Relaxed structures from a DFT study of these cases:
- an O vacancy with added N near the interface of amorphous Al2O3 on amorphous In3GaZn2O8
- an O vacancy near the interface of amorphous Al2O3 on amorphous In3GaZn2O8

They can include metastable forms and reference structures, such as a clean host or a free molecule. Learned potentials proposed many of the starting structures, and made any amorphous part.

A periodic cell (Al52Ga10In30NO157Zn20, net moment 1 μB), relaxed in HSE06:
270
Lattice="11 0 0 0 11 0 0 0 26.1985" pbc="T T T"
O 7.541 9.466 0.245
O 0.33 10.059 0.204
In 8.242 3.518 0.399
O 5.531 7.181 0.61
In 2.585 3.746 0.663
Zn 6.932 0.228 0.798
Zn 3.603 0.335 0.772
O 9.25 5.161 1.019
Ga 5.743 5.3 1.045
O 5.997 3.191 1.138
In 3.464 7.462 1.093
O 1.313 7.71 1.134
In 9.386 9.089 1.079
O 3.874 5.218 1.416
In 0.106 6.006 1.415
Zn 0.061 2.396 1.616
O 9.188 2.248 1.703
O 3.277 9.668 1.744
O 3.31 2.027 1.92
Zn 1.339 9.712 1.949
O 1.059 3.954 2.27
O 5.87 0.126 2.426
O 9.477 7.481 2.393
O 0.877 0.779 2.575
O 8.872 10.493 2.578
O 6.542 5.667 2.745
Zn 8.481 5.718 2.723
In 5.368 2.123 2.775
O 3.921 7.261 3.144
Zn 4.141 5.173 3.422
Ga 10.338 0.071 3.514
Ga 2.361 1.524 3.478
Zn 8.887 2.702 3.535
O 0.588 6.485 3.596
O 0.265 9.427 3.635
In 4.271 9.431 3.577
O 7.174 1.956 3.948
O 9.457 4.485 4.016
Ga 10.224 7.72 4.1
In 7.271 10.694 4.149
O 4.753 3.506 4.179
O 6.15 8.926 4.187
O 3.541 0.334 4.287
In 0.669 4.418 4.306
Zn 2.328 7.088 4.294
O 10.054 1.478 4.607
In 6.451 6.899 4.575
O 2.681 5.254 4.831
O 1.791 2.566 4.886
O 8.561 7.132 4.982
O 2.947 8.689 5.223
Zn 1.193 9.479 5.394
In 6.325 2.884 5.613
O 8.849 10.172 5.575
O 6.883 4.994 5.676
O 10.855 8.082 5.881
Zn 4.347 0.5 6.043
O 6.368 0.485 5.986
In 8.984 4.966 6.051
In 3.133 3.875 6.223
O 5.16 6.914 6.231
O 0.13 4.851 6.274
In 9.174 1.046 6.477
Zn 1.183 1.585 6.529
O 4.535 2.382 6.606
O 8.123 2.943 6.749
In 8.907 8.395 6.81
O 1.168 10.65 6.879
Zn 0.392 6.564 7.062
In 3.904 8.239 7.103
Zn 5.87 5.469 7.296
O 10.611 2.053 7.473
O 9.369 6.402 7.63
O 4.34 10.267 7.588
O 2.143 2.814 7.756
O 1.795 7.756 7.857
O 7.193 8.707 7.912
In 6.477 10.738 7.98
O 4.188 4.699 8.065
Ga 0.952 9.464 8.236
O 8.387 0.554 8.388
In 4.021 2.523 8.699
In 7.789 2.763 8.844
O 10.201 9.133 8.792
O 5.972 1.709 8.931
O 6.827 4.836 8.921
In 0.376 2.975 9.114
Zn 8.659 5.577 9.236
O 4.412 7.977 9.177
O 9.438 3.819 9.714
Zn 2.266 7.5 9.802
In 6.564 8.108 9.811
O 1.874 9.618 9.839
In 4.03 10.076 9.831
O 3.324 1.03 9.965
In 4.829 5.219 10.027
O 6.152 10.14 10.1
In 9.269 0.078 10.187
O 10.914 1.256 10.312
Ga 10.139 8.054 10.34
O 1.787 3.754 10.399
O 8.495 7.181 10.393
O 0.51 6.912 10.633
Zn 1.584 0.427 10.664
O 4.599 3.273 10.709
Zn 5.954 1.669 10.933
O 7.971 1.67 10.888
O 3.18 6.274 11.002
O 5.985 6.539 11.162
O 9.823 9.512 11.517
Ga 2.975 2.836 11.582
In 1.38 5.326 11.838
In 9.193 2.969 11.889
N 3.714 9.547 12.001
Zn 7.832 6.395 12.131
O 2.099 1.369 12.306
In 4.389 7.452 12.273
O 10.82 3.994 12.432
O 7.934 4.547 12.622
O 5.338 1.291 12.71
O 6.055 8.633 12.766
O 2.886 4.162 12.854
Zn 5.388 10.414 12.889
O 10.014 1.42 13.312
Ga 9.874 8.988 13.305
O 8.578 7.655 13.463
Ga 0.839 1.456 13.602
In 2.435 9.431 13.681
O 0.573 8.4 13.756
O 0.837 5.693 13.988
O 3.365 7.468 14.034
Ga 5.89 2.083 14.244
Al 10.935 4.228 14.156
O 5.67 3.924 14.278
Al 7.517 4.235 14.307
Zn 3.836 4.527 14.384
O 7.698 2.437 14.483
In 7.057 8.548 14.611
O 1.329 10.971 14.577
O 0.924 2.9 14.743
O 6.324 10.504 14.707
O 9.39 9.954 14.826
O 9.425 4.509 15.038
Al 0.716 7.095 14.952
In 9.132 1.097 15.219
O 7.267 5.71 15.385
O 3.017 9.363 15.739
O 10.159 7.27 15.846
Al 3.599 7.616 15.871
O 5.235 1.6 15.957
O 4.027 5.767 15.954
Al 8.952 5.968 15.976
O 5.591 7.684 15.962
O 1.877 6.863 16.228
Al 6.133 0.094 16.332
O 2.985 3.531 16.306
Al 9.732 8.979 16.302
Al 1.792 10.535 16.276
Al 5.75 5.86 16.416
Al 1.206 2.652 16.503
O 8.043 8.505 16.623
O 10.368 2.079 16.688
Al 2.349 5.191 16.725
O 7.819 0.426 16.805
O 2.025 1.151 16.899
O 0.255 9.73 16.944
Al 4.518 2.89 16.982
O 0.626 4.318 17.058
O 5.72 4.193 17.252
Al 9.769 3.589 17.416
O 5.469 9.859 17.405
Al 6.511 8.288 17.501
O 8.882 5.173 17.554
O 8.031 2.906 17.848
O 3.816 7.761 17.876
O 6.608 6.425 17.977
Al 7.252 4.474 18.13
O 2.562 10.274 18.226
Al 4.054 9.415 18.348
Al 7.902 1.252 18.36
O 4.181 2.05 18.472
O 2.516 5.316 18.474
Al 2.519 1.151 18.726
Al 0.805 9.64 18.682
O 1.409 2.591 18.835
Al 2.673 6.978 18.965
Al 1.075 4.388 19.103
O 6.446 0.637 19.166
O 10.185 3.515 19.205
O 1.297 8.022 19.174
O 6.786 8.566 19.254
O 10.127 9.117 19.289
O 9.311 0.913 19.378
O 0.012 5.779 19.46
O 0.758 0.225 19.577
Al 10.87 1.874 19.56
Al 7.183 6.838 19.703
O 7.473 4.776 19.883
Al 10.634 7.465 19.921
Al 5.05 1.577 19.98
Al 9.407 5.07 19.963
O 8.894 6.839 20.042
O 4.496 9.395 20.14
Al 6.345 10.028 20.289
Al 9.458 10.384 20.271
O 3.323 0.911 20.412
O 3.399 6.81 20.56
O 1.804 4.344 20.922
O 5.899 6.426 20.881
O 5.885 2.871 20.977
O 7.942 10.243 21.061
O 0.418 1.924 21.296
Al 6.107 4.672 21.332
Al 4.793 7.804 21.296
O 5.542 0.405 21.386
Al 0.925 0.211 21.479
Al 3.763 10.513 21.483
O 9.81 4.662 21.638
O 0.12 7.453 21.633
O 2.049 9.847 21.558
Al 2.912 5.528 21.658
O 10.379 10.433 21.751
O 6.13 8.831 21.959
Al 1.343 3.123 22.103
O 4.329 4.602 22.223
Al 6.484 1.713 22.307
Al 1.667 8.178 22.396
Al 0.078 5.777 22.528
O 3.591 8.293 22.586
Al 7.519 9.607 22.647
O 8.141 2.32 22.698
O 7.149 4.877 22.839
O 1.851 6.33 22.815
O 2.73 2.438 23.023
Al 8.795 4.131 22.991
O 0.605 4.07 23.345
O 3.952 10.938 23.29
O 0.992 0.433 23.441
Al 10.404 10.005 23.438
Al 4.116 3.417 23.524
O 8.931 8.915 23.465
O 6.996 0.105 23.557
O 5.556 2.401 23.692
O 9.768 5.903 23.76
Al 2.623 0.876 23.885
O 0.703 8.821 23.862
O 4.962 6.452 24.092
Al 6.507 5.777 24.242
Al 4.1 7.92 24.213
Al 8.527 1.528 24.258
Al 5.383 10.816 24.336
Al 9.198 7.396 24.411
O 9.801 0.329 24.565
O 9.321 3.369 24.606
O 7.506 7.131 24.837
O 5.345 9.113 24.808
Al 0.056 3.829 24.977
O 3.99 3.389 25.307
O 2.777 8.056 25.347
Al 0.509 0.592 25.353
O 2.328 0.61 25.557
O 7.439 1.794 25.644
Al 5.665 2.58 25.593
O 6.575 4.636 25.591
Al 0.976 8.41 25.621
O 5.169 0.762 25.825
O 10.216 7.783 25.786
Al 6.501 8.224 25.817
O 0.427 2.307 25.854
O 1.011 4.919 25.983

A periodic cell (Al52Ga10In30NO157Zn20, charge -1), relaxed in HSE06:
270
Lattice="11 0 0 0 11 0 0 0 26.1985" pbc="T T T"
O 7.544 9.461 0.244
O 0.332 10.055 0.206
In 8.241 3.516 0.398
O 5.532 7.179 0.611
In 2.579 3.746 0.662
Zn 6.943 0.222 0.815
Zn 3.6 0.332 0.776
O 9.241 5.16 1.029
Ga 5.741 5.295 1.049
O 5.986 3.184 1.135
In 3.464 7.461 1.104
O 1.312 7.704 1.138
In 9.386 9.087 1.087
O 3.869 5.219 1.413
In 0.099 6.002 1.421
Zn 0.054 2.397 1.624
O 9.18 2.253 1.711
O 3.268 9.667 1.75
O 3.293 2.029 1.913
Zn 1.331 9.714 1.958
O 1.048 3.96 2.27
O 5.86 0.124 2.424
O 9.466 7.477 2.396
O 0.863 0.781 2.584
O 8.857 10.5 2.572
O 6.529 5.667 2.748
Zn 8.468 5.716 2.736
In 5.356 2.118 2.775
O 3.912 7.26 3.152
Zn 4.136 5.175 3.427
Ga 10.318 0.071 3.525
Ga 2.348 1.535 3.481
Zn 8.876 2.703 3.547
O 0.577 6.489 3.598
O 0.244 9.427 3.628
In 4.256 9.438 3.59
O 7.16 1.958 3.945
O 9.444 4.487 4.028
Ga 10.204 7.715 4.108
O 4.744 3.505 4.164
O 6.138 8.931 4.185
In 7.256 10.702 4.167
O 3.544 0.355 4.278
In 0.654 4.425 4.312
Zn 2.319 7.09 4.31
O 10.035 1.477 4.617
In 6.435 6.906 4.594
O 2.672 5.254 4.827
O 1.771 2.577 4.884
O 8.542 7.139 4.984
O 2.929 8.706 5.219
Zn 1.169 9.477 5.394
In 6.304 2.89 5.614
O 8.839 10.178 5.575
O 6.862 5.003 5.673
O 10.835 8.082 5.877
O 6.353 0.502 5.991
Zn 4.325 0.518 6.051
In 8.966 4.96 6.073
O 5.126 6.928 6.237
In 3.1 3.899 6.251
O 0.122 4.87 6.277
In 9.158 1.043 6.502
Zn 1.15 1.602 6.53
O 4.511 2.404 6.603
O 8.102 2.945 6.742
In 8.892 8.405 6.833
O 1.093 10.669 6.856
Zn 0.37 6.577 7.085
In 3.888 8.277 7.122
Zn 5.848 5.483 7.303
O 10.579 2.11 7.46
O 9.343 6.401 7.635
O 4.307 10.302 7.587
O 2.119 2.813 7.759
O 1.772 7.777 7.848
O 7.151 8.723 7.889
In 6.431 10.758 8.002
O 4.152 4.712 8.055
Ga 0.91 9.48 8.222
O 8.362 0.561 8.409
In 3.996 2.517 8.707
In 7.761 2.789 8.848
O 10.159 9.117 8.756
O 5.95 1.724 8.937
O 6.818 4.819 8.885
In 0.348 2.993 9.127
O 4.376 8.025 9.179
Zn 8.615 5.603 9.264
O 9.417 3.847 9.723
Zn 2.237 7.551 9.822
In 6.546 8.133 9.8
O 1.804 9.64 9.82
O 3.291 1.038 9.962
In 4.732 5.235 10.023
In 3.98 10.076 9.951
O 6.136 10.162 10.107
In 9.22 0.12 10.24
O 10.891 1.26 10.282
Ga 10.114 8.078 10.334
O 1.776 3.786 10.382
O 8.47 7.222 10.39
O 0.478 6.928 10.617
Zn 1.554 0.439 10.661
O 4.565 3.283 10.707
Zn 5.922 1.655 10.94
O 7.948 1.726 10.895
O 3.157 6.331 11.016
O 5.956 6.521 11.054
O 9.824 9.532 11.529
Ga 2.942 2.87 11.597
In 1.373 5.361 11.832
In 9.146 3.056 11.896
N 3.78 9.552 12.051
Zn 7.755 6.561 12.178
In 4.484 7.56 12.235
O 2.059 1.396 12.3
O 10.846 3.963 12.431
O 7.945 4.661 12.625
O 5.38 1.267 12.718
O 6.353 8.461 12.706
O 2.86 4.185 12.867
Zn 5.43 10.315 12.903
O 9.979 1.452 13.304
Ga 9.919 8.992 13.321
In 2.401 9.577 13.538
Ga 0.803 1.514 13.6
O 8.757 7.578 13.568
O 0.636 8.43 13.772
O 0.79 5.744 13.944
O 3.638 7.08 14.027
Zn 3.96 5.047 14.118
Ga 5.831 2.203 14.19
O 5.66 4.049 14.233
Al 10.945 4.253 14.151
Al 7.519 4.299 14.295
O 7.661 2.5 14.47
O 1.306 0.014 14.56
In 7.122 8.467 14.614
O 6.311 10.391 14.692
O 0.916 2.928 14.764
O 9.419 9.971 14.837
Al 0.726 7.111 14.96
O 9.447 4.516 15.055
In 9.103 1.132 15.2
O 7.3 5.734 15.421
O 2.978 9.269 15.583
Al 3.647 7.553 15.839
O 5.226 1.607 15.891
O 10.209 7.271 15.912
Al 8.993 5.971 15.998
O 5.617 7.663 15.989
O 4.065 5.717 16.099
O 1.923 6.809 16.18
Al 1.805 10.491 16.221
Al 6.112 0.084 16.263
Al 9.751 8.982 16.304
O 2.946 3.478 16.417
Al 1.234 2.639 16.517
Al 5.783 5.836 16.46
O 8.07 8.503 16.646
O 10.371 2.056 16.691
Al 2.406 5.152 16.74
O 7.786 0.439 16.768
O 2.019 1.1 16.883
O 0.285 9.707 16.932
Al 4.522 2.881 16.955
O 0.61 4.3 17.098
O 5.768 4.147 17.261
Al 9.799 3.578 17.415
O 5.473 9.871 17.395
Al 6.525 8.292 17.496
O 8.9 5.159 17.577
O 8.066 2.884 17.868
O 3.823 7.766 17.878
O 6.626 6.41 18.005
Al 7.281 4.442 18.145
O 2.588 10.239 18.192
Al 7.914 1.225 18.339
O 4.219 1.996 18.441
Al 4.085 9.405 18.362
O 2.509 5.314 18.495
Al 2.543 1.125 18.688
Al 0.827 9.618 18.66
O 1.427 2.559 18.828
Al 2.689 6.972 18.963
Al 1.068 4.369 19.08
O 6.48 0.615 19.189
O 10.204 3.493 19.22
O 1.309 8.008 19.18
O 6.792 8.564 19.256
O 10.139 9.097 19.274
O 9.329 0.877 19.356
Al 10.888 1.846 19.541
O 0.015 5.765 19.475
O 0.78 0.192 19.568
Al 7.193 6.834 19.706
O 7.486 4.752 19.901
Al 10.645 7.45 19.92
Al 5.068 1.557 19.962
Al 9.415 5.054 19.964
O 8.901 6.828 20.057
O 4.513 9.384 20.154
Al 6.364 10.021 20.295
Al 9.471 10.358 20.262
O 3.342 0.89 20.392
O 3.413 6.802 20.565
O 1.808 4.324 20.921
O 5.914 6.418 20.89
O 5.884 2.86 20.973
O 7.961 10.225 21.071
O 0.428 1.896 21.286
Al 6.12 4.662 21.327
Al 4.804 7.793 21.306
O 5.552 0.395 21.395
Al 0.939 0.186 21.456
Al 3.778 10.509 21.481
O 9.812 4.649 21.646
Al 2.916 5.509 21.646
O 0.131 7.443 21.635
O 2.069 9.835 21.567
O 10.396 10.407 21.741
O 6.143 8.819 21.974
Al 1.344 3.103 22.095
O 4.334 4.59 22.222
Al 6.482 1.711 22.301
Al 1.679 8.159 22.398
Al 0.085 5.763 22.524
O 3.599 8.273 22.596
O 8.14 2.305 22.699
Al 7.534 9.594 22.656
O 7.154 4.862 22.845
O 1.859 6.309 22.812
O 2.732 2.416 23.017
Al 8.796 4.109 22.99
O 0.608 4.046 23.343
O 3.958 10.926 23.293
O 0.988 0.411 23.445
Al 10.427 10.001 23.434
Al 4.114 3.403 23.519
O 8.949 8.909 23.47
O 7.011 0.094 23.571
O 5.558 2.389 23.692
O 9.787 5.898 23.768
Al 2.621 0.856 23.882
O 0.714 8.804 23.866
O 4.971 6.441 24.1
Al 6.516 5.768 24.245
Al 4.106 7.907 24.223
Al 8.509 1.497 24.258
Al 5.389 10.807 24.339
Al 9.211 7.39 24.414
O 9.802 0.319 24.564
O 9.317 3.362 24.608
O 7.515 7.127 24.835
O 5.349 9.105 24.812
Al 0.052 3.821 24.974
O 3.987 3.382 25.302
Al 0.507 0.587 25.357
O 2.783 8.047 25.355
O 2.327 0.605 25.556
Al 5.658 2.567 25.596
O 6.581 4.634 25.598
Al 0.98 8.402 25.628
O 7.436 1.784 25.651
O 5.165 0.753 25.825
O 10.219 7.779 25.795
Al 6.507 8.216 25.818
O 0.422 2.301 25.859
O 1.004 4.914 25.981

A periodic cell (Al52Ga10In30NO157Zn20, charge -1), relaxed in HSE06:
270
Lattice="11 0 0 0 11 0 0 0 26.1985" pbc="T T T"
O 7.532 9.463 0.242
O 0.313 10.056 0.202
In 8.228 3.52 0.383
O 5.518 7.179 0.605
In 2.562 3.746 0.664
Zn 6.934 0.229 0.803
Zn 3.585 0.338 0.768
O 9.223 5.166 1.014
Ga 5.724 5.294 1.042
O 5.966 3.189 1.133
In 3.451 7.463 1.097
O 1.304 7.71 1.132
In 9.383 9.103 1.072
O 3.853 5.222 1.411
In 0.081 6.011 1.402
Zn 0.044 2.37 1.626
O 9.168 2.256 1.687
O 3.257 9.672 1.738
O 3.281 2.03 1.91
Zn 1.319 9.736 1.954
O 1.039 3.936 2.271
O 5.854 0.13 2.415
O 9.465 7.483 2.369
O 0.854 0.766 2.601
O 8.856 10.513 2.561
O 6.517 5.675 2.739
Zn 8.456 5.727 2.719
In 5.335 2.123 2.772
O 3.919 7.271 3.143
Zn 4.136 5.187 3.422
Ga 2.336 1.535 3.478
Zn 8.875 2.731 3.515
Ga 10.291 0.053 3.575
O 0.58 6.482 3.572
O 0.244 9.421 3.623
In 4.263 9.453 3.563
O 7.157 1.985 3.912
O 9.443 4.51 4.012
Ga 10.217 7.715 4.072
In 7.26 10.724 4.135
O 4.731 3.514 4.173
O 6.139 8.955 4.184
O 3.569 0.375 4.258
In 0.653 4.424 4.306
Zn 2.316 7.094 4.285
O 10.052 1.532 4.59
In 6.433 6.927 4.575
O 2.665 5.261 4.821
O 1.785 2.575 4.895
O 8.547 7.16 4.95
O 2.919 8.72 5.187
Zn 1.162 9.486 5.398
O 8.92 10.227 5.486
In 6.325 2.91 5.592
O 6.869 5.022 5.641
O 10.849 8.075 5.848
Zn 4.362 0.532 6.019
O 6.407 0.54 5.971
In 8.969 4.992 6.055
In 3.127 3.883 6.218
O 5.122 6.935 6.214
O 0.119 4.878 6.271
In 9.171 1.093 6.464
Zn 1.171 1.602 6.547
O 4.546 2.405 6.606
O 8.122 2.981 6.722
In 8.932 8.438 6.76
O 1.111 10.672 6.866
Zn 0.371 6.585 7.081
In 3.877 8.308 7.066
Zn 5.862 5.488 7.271
O 10.599 2.12 7.467
O 4.346 10.322 7.543
O 9.347 6.439 7.614
O 7.16 8.77 7.722
O 2.15 2.815 7.769
O 1.744 7.802 7.844
O 4.164 4.716 8.016
In 6.447 10.803 7.984
Ga 0.923 9.509 8.256
O 8.383 0.593 8.364
In 4.026 2.51 8.703
In 7.797 2.822 8.83
O 6.856 4.838 8.843
O 10.162 9.173 8.781
O 5.987 1.75 8.956
In 0.382 3.036 9.117
O 4.337 8.027 9.095
Zn 8.651 5.628 9.26
In 6.58 8.088 9.569
O 9.452 3.872 9.719
Zn 2.218 7.571 9.8
O 1.849 9.663 9.846
O 3.396 0.997 9.961
In 4.681 5.299 9.954
In 4.046 10.03 9.96
O 6.199 10.084 10.053
In 9.288 0.142 10.167
O 10.953 1.298 10.273
O 1.79 3.863 10.388
O 8.46 7.239 10.378
Ga 10.088 8.111 10.367
O 0.467 6.967 10.631
Zn 1.634 0.5 10.651
O 4.569 3.347 10.688
O 7.985 1.731 10.874
O 5.927 6.642 10.865
Zn 5.957 1.752 10.951
O 3.136 6.375 11.016
O 9.877 9.613 11.506
Ga 2.96 2.988 11.62
In 9.2 3.033 11.892
In 1.338 5.422 11.862
N 3.913 9.501 12.097
Zn 7.591 6.464 12.186
O 2.125 1.484 12.287
In 4.469 7.465 12.288
O 10.885 3.955 12.454
O 5.388 1.41 12.745
O 8.007 4.611 12.654
O 2.914 4.316 12.873
Zn 5.167 10.558 13.054
O 10.026 1.451 13.306
Ga 9.889 9.115 13.313
O 6.06 6.91 13.419
O 8.587 7.844 13.36
Ga 0.861 1.488 13.592
In 2.443 9.356 13.607
O 0.561 8.426 13.777
O 0.768 5.731 13.979
Zn 4.043 5.105 14.124
O 3.285 7.329 14.058
Al 10.956 4.224 14.181
Ga 5.869 2.272 14.253
O 5.705 4.085 14.323
Al 7.563 4.331 14.336
O 7.694 2.514 14.506
O 1.384 10.967 14.496
In 7.004 8.259 14.634
O 6.227 10.227 14.629
O 0.932 2.894 14.782
O 9.456 10.044 14.869
Al 0.719 7.114 14.968
O 9.473 4.495 15.124
In 9.139 1.151 15.211
O 7.351 5.708 15.543
O 2.993 9.315 15.707
O 5.219 1.556 15.877
O 10.154 7.281 15.871
Al 3.566 7.577 15.914
O 4.018 5.732 16.02
Al 9.029 5.935 16.102
O 5.545 7.636 16.096
Al 6.095 0.006 16.213
Al 1.768 10.502 16.201
O 1.851 6.81 16.262
Al 9.713 8.997 16.293
O 2.943 3.468 16.437
Al 1.235 2.627 16.546
Al 5.749 5.818 16.468
O 8.027 8.512 16.629
O 7.744 0.43 16.727
O 10.374 2.038 16.719
Al 2.371 5.139 16.744
O 2.011 1.084 16.885
O 0.267 9.703 16.932
Al 4.505 2.841 16.965
O 0.6 4.289 17.105
O 5.718 4.138 17.28
Al 9.787 3.554 17.436
O 5.46 9.858 17.405
Al 6.511 8.277 17.527
O 8.926 5.148 17.678
O 8.038 2.881 17.846
O 3.772 7.753 17.907
O 6.618 6.373 18.034
Al 7.25 4.443 18.159
Al 7.875 1.211 18.311
O 2.563 10.244 18.26
O 4.203 1.958 18.444
Al 4.054 9.398 18.361
O 2.506 5.292 18.501
Al 2.53 1.102 18.703
Al 0.804 9.61 18.665
O 1.411 2.538 18.822
Al 2.644 6.954 18.983
Al 1.065 4.351 19.099
O 6.462 0.603 19.193
O 10.194 3.471 19.232
O 1.275 8.001 19.198
O 9.294 0.868 19.333
O 6.779 8.544 19.273
O 10.108 9.085 19.269
Al 10.863 1.826 19.541
O 0.015 5.753 19.491
O 0.731 0.178 19.581
Al 7.177 6.814 19.729
O 7.463 4.729 19.919
Al 9.401 5.041 19.947
Al 10.621 7.442 19.93
Al 5.049 1.539 19.973
O 8.885 6.812 20.064
O 4.5 9.376 20.157
Al 6.346 10.012 20.301
Al 9.451 10.356 20.255
O 3.317 0.891 20.416
O 3.388 6.791 20.575
O 1.803 4.304 20.922
O 5.892 6.405 20.903
O 5.858 2.846 20.977
O 7.943 10.217 21.072
O 0.407 1.889 21.287
Al 6.101 4.646 21.333
Al 4.785 7.785 21.307
O 5.535 0.381 21.4
Al 0.913 0.179 21.462
Al 3.754 10.495 21.485
O 9.794 4.643 21.64
O 0.103 7.441 21.645
O 2.044 9.827 21.569
Al 2.9 5.497 21.656
O 10.368 10.403 21.744
O 6.127 8.808 21.98
Al 1.325 3.091 22.098
O 4.317 4.58 22.231
Al 6.465 1.701 22.301
Al 1.658 8.153 22.398
Al 0.061 5.757 22.521
O 3.58 8.274 22.594
O 8.122 2.299 22.694
Al 7.518 9.587 22.656
O 7.137 4.853 22.847
O 1.836 6.302 22.81
O 2.713 2.409 23.024
Al 8.78 4.102 22.983
O 0.591 4.041 23.341
O 3.94 10.917 23.296
O 0.967 0.408 23.444
Al 10.404 9.992 23.434
Al 4.096 3.392 23.522
O 8.93 8.901 23.474
O 6.997 0.09 23.57
O 5.539 2.378 23.693
O 9.766 5.886 23.769
Al 2.603 0.847 23.88
O 0.699 8.805 23.866
O 4.956 6.445 24.093
Al 6.499 5.767 24.239
Al 4.096 7.912 24.218
Al 8.49 1.491 24.253
Al 5.374 10.808 24.338
Al 9.196 7.38 24.415
O 9.782 0.313 24.564
O 9.302 3.354 24.602
O 7.501 7.12 24.837
O 5.338 9.106 24.812
Al 0.036 3.816 24.972
Al 0.488 0.586 25.349
O 3.97 3.38 25.304
O 2.771 8.05 25.349
O 2.307 0.596 25.554
O 7.418 1.785 25.646
Al 5.642 2.569 25.595
O 6.56 4.63 25.59
Al 0.97 8.403 25.624
O 5.15 0.754 25.824
O 10.211 7.773 25.79
Al 6.497 8.216 25.816
O 0.409 2.297 25.856
O 0.988 4.911 25.979
